Relaxed crystal structures

KMgAlF6 (Imma), relaxed in r2SCAN:
{"group": "Imma", "cell": {"a": 6.983, "b": 7.05, "c": 9.923}, "sites": [["K", "4e", 0, 0.25, 0.6399], ["Mg", "4a", 0, 0, 0], ["Al", "4c", 0.25, 0.25, 0.25], ["F", "4e", 0, 0.25, 0.9162], ["F", "4e", 0, 0.25, 0.3013], ["F", "16j", 0.2071, 0.0689, 0.1276]]}

NaMgAlF6 (Imma), relaxed in r2SCAN:
{"group": "Imma", "cell": {"a": 7.067, "b": 6.975, "c": 9.921}, "sites": [["Na", "4d", 0.25, 0.25, 0.75], ["Mg", "4a", 0, 0, 0], ["Al", "4c", 0.25, 0.25, 0.25], ["F", "4e", 0, 0.25, 0.9069], ["F", "4e", 0, 0.25, 0.3003], ["F", "16j", 0.2014, 0.0652, 0.1297]]}

NaAlF4 (C2/m), relaxed in r2SCAN:
{"group": "C2/m", "cell": {"a": 12.289, "b": 7.034, "c": 7.1, "beta": 126.13}, "sites": [["Na", "2a", 0, 0, 0], ["Na", "4f", 0.25, 0.25, 0.5], ["Al", "4e", 0.25, 0.25, 0], ["Al", "2c", 0, 0, 0.5], ["F", "8j", 0.1669, 0.2162, 0.132], ["F", "4i", 0.1178, 0, 0.4303], ["F", "8j", 0.095, 0.1849, 0.716], ["F", "4i", 0.3017, 0, 0.054]]}

NaAlF4 (C2), relaxed in r2SCAN:
{"group": "C2", "cell": {"a": 11.986, "b": 7.02, "c": 7.033, "beta": 125.71}, "sites": [["Na", "2a", 0, 0, 0], ["Na", "4c", 0.1964, 0.3252, 0.4625], ["Al", "2b", 0, 0.0093, 0.5], ["Al", "4c", 0.2493, 0.2621, 0], ["F", "4c", 0.0855, 0.2009, 0.719], ["F", "4c", 0.0888, 0.8286, 0.7241], ["F", "4c", 0.1312, 0.0171, 0.4564], ["F", "4c", 0.1683, 0.2262, 0.1404], ["F", "4c", 0.1757, 0.7969, 0.1503], ["F", "4c", 0.1967, 0.5129, 0.9504]]}

NaAlF4 (R-3m), relaxed in r2SCAN:
{"group": "R-3m", "cell": {"a": 7.049, "c": 16.826}, "sites": [["Na", "9e", 0.5, 0, 0], ["Al", "9d", 0.5, 0, 0.5], ["F", "18h", 0.1248, 0.8752, 0.1545], ["F", "18h", 0.8091, 0.1909, 0.0636]]}

KNa2Al3F12 (C2/m), relaxed in r2SCAN:
{"group": "C2/m", "cell": {"a": 12.726, "b": 7.085, "c": 7.215, "beta": 126.88}, "sites": [["K", "2a", 0, 0, 0], ["Na", "4f", 0.25, 0.25, 0.5], ["Al", "4e", 0.25, 0.25, 0], ["Al", "2c", 0, 0, 0.5], ["F", "8j", 0.1791, 0.2451, 0.1461], ["F", "4i", 0.1242, 0, 0.4557], ["F", "8j", 0.089, 0.1814, 0.7251], ["F", "4i", 0.2927, 0, 0.0697]]}

KNa2Al3F12 (C2), relaxed in r2SCAN:
{"group": "C2", "cell": {"a": 12.578, "b": 7.056, "c": 7.064, "beta": 126.19}, "sites": [["K", "2a", 0, 0, 0], ["Na", "4c", 0.1991, 0.3397, 0.4663], ["Al", "2b", 0, 0.0127, 0.5], ["Al", "4c", 0.25, 0.2618, 0.0017], ["F", "4c", 0.0851, 0.1988, 0.728], ["F", "4c", 0.0873, 0.8328, 0.7298], ["F", "4c", 0.127, 0.0216, 0.4608], ["F", "4c", 0.1825, 0.2514, 0.1584], ["F", "4c", 0.1867, 0.7685, 0.1625], ["F", "4c", 0.2048, 0.5122, 0.9326]]}

Na3ScAl2F12 (C2), relaxed in r2SCAN:
{"group": "C2", "cell": {"a": 11.949, "b": 7.154, "c": 7.244, "beta": 125.06}, "sites": [["Na", "2a", 0, 0, 0], ["Na", "4c", 0.1836, 0.3306, 0.4474], ["Sc", "2b", 0, 0.0058, 0.5], ["Al", "4c", 0.245, 0.2695, -0.007], ["F", "4c", 0.076, 0.2246, 0.7289], ["F", "4c", 0.0859, 0.8136, 0.7464], ["F", "4c", 0.154, 0.0254, 0.4743], ["F", "4c", 0.171, 0.229, 0.1414], ["F", "4c", 0.1885, 0.8129, 0.166], ["F", "4c", 0.2097, 0.5212, 0.985]]}

Na3GaAl2F12 (C2), relaxed in r2SCAN:
{"group": "C2", "cell": {"a": 11.827, "b": 7.076, "c": 7.094, "beta": 125.2}, "sites": [["Na", "2a", 0, 0, 0], ["Na", "4c", 0.1837, 0.332, 0.4515], ["Ga", "2b", 0, 0.0091, 0.5], ["Al", "4c", 0.2475, 0.267, -0.0024], ["F", "4c", 0.0773, 0.2145, 0.7249], ["F", "4c", 0.0837, 0.8225, 0.7349], ["F", "4c", 0.1458, 0.0208, 0.4758], ["F", "4c", 0.1707, 0.2269, 0.1451], ["F", "4c", 0.1836, 0.8073, 0.1619], ["F", "4c", 0.2015, 0.5184, 0.9687]]}

Na3InAl2F12 (C2), relaxed in r2SCAN:
{"group": "C2", "cell": {"a": 11.936, "b": 7.201, "c": 7.313, "beta": 126.1}, "sites": [["Na", "2a", 0, 0, 0], ["Na", "4c", 0.1778, 0.3334, 0.4396], ["In", "2b", 0, 0.0086, 0.5], ["Al", "4c", 0.2448, 0.2727, -0.0067], ["F", "4c", 0.0693, 0.2388, 0.7294], ["F", "4c", 0.08, 0.8032, 0.7474], ["F", "4c", 0.1585, 0.0277, 0.4744], ["F", "4c", 0.1739, 0.2303, 0.1435], ["F", "4c", 0.1938, 0.8185, 0.17], ["F", "4c", 0.2188, 0.524, 1.0034]]}

Na3GaAl2F12 (P1), relaxed in r2SCAN:
{"group": "P1", "cell": {"a": 6.859, "b": 6.943, "c": 7.097, "alpha": 119.56, "beta": 119.95, "gamma": 62.36}, "sites": [["Na", "1a", 0, 0, 0], ["Na", "1a", 0.8613, 0.5169, 0.4472], ["Na", "1a", 0.4862, 0.1315, 0.5324], ["Al", "1a", 0.9888, 0.0095, 0.4886], ["Ga", "1a", 0.9848, 0.5113, -0.0114], ["Al", "1a", 0.4862, 0.0141, -0.0113], ["F", "1a", 0.8656, 0.2767, 0.6973], ["F", "1a", 0.7237, 0.1116, 0.2606], ["F", "1a", 0.2461, 0.9247, 0.7217], ["F", "1a", 0.0938, 0.7516, 0.2712], ["F", "1a", 0.1218, 0.1609, 0.469], ["F", "1a", 0.8392, 0.8732, 0.5057], ["F", "1a", 0.941, 0.387, 0.1344], ["F", "1a", 0.6066, 0.0472, 0.8416], ["F", "1a", 0.3741, 0.9872, 0.147], ["F", "1a", 0.021, 0.6262, 0.829], ["F", "1a", 0.6673, 0.7125, 0.9406], ["F", "1a", 0.3028, 0.3168, 0.0379]]}

NaMgAlF6 (R3), relaxed in r2SCAN:
{"group": "R3", "cell": {"a": 5.26, "c": 12.94}, "sites": [["Na", "3a", 0, 0, 0.235], ["Mg", "3a", 0, 0, -0.0173], ["Al", "3a", 0, 0, 0.4825], ["F", "9b", 0.1194, 0.3493, 0.0691], ["F", "9b", 0.8892, 0.6502, 0.8961]]}

NaAlF4 (C2), relaxed in PBEsol:
{"group": "C2", "cell": {"a": 12.181, "b": 7.053, "c": 7.079, "beta": 125.83}, "sites": [["Na", "2a", 0, 0, 0], ["Na", "4c", 0.2063, 0.3149, 0.4697], ["Al", "2b", 0, 0.0086, 0.5], ["Al", "4c", 0.2495, 0.2605, 0.0003], ["F", "4c", 0.0891, 0.199, 0.7172], ["F", "4c", 0.0914, 0.8265, 0.721], ["F", "4c", 0.125, 0.0153, 0.4442], ["F", "4c", 0.1674, 0.2261, 0.1368], ["F", "4c", 0.1734, 0.7942, 0.1448], ["F", "4c", 0.1972, 0.5112, 0.9478]]}
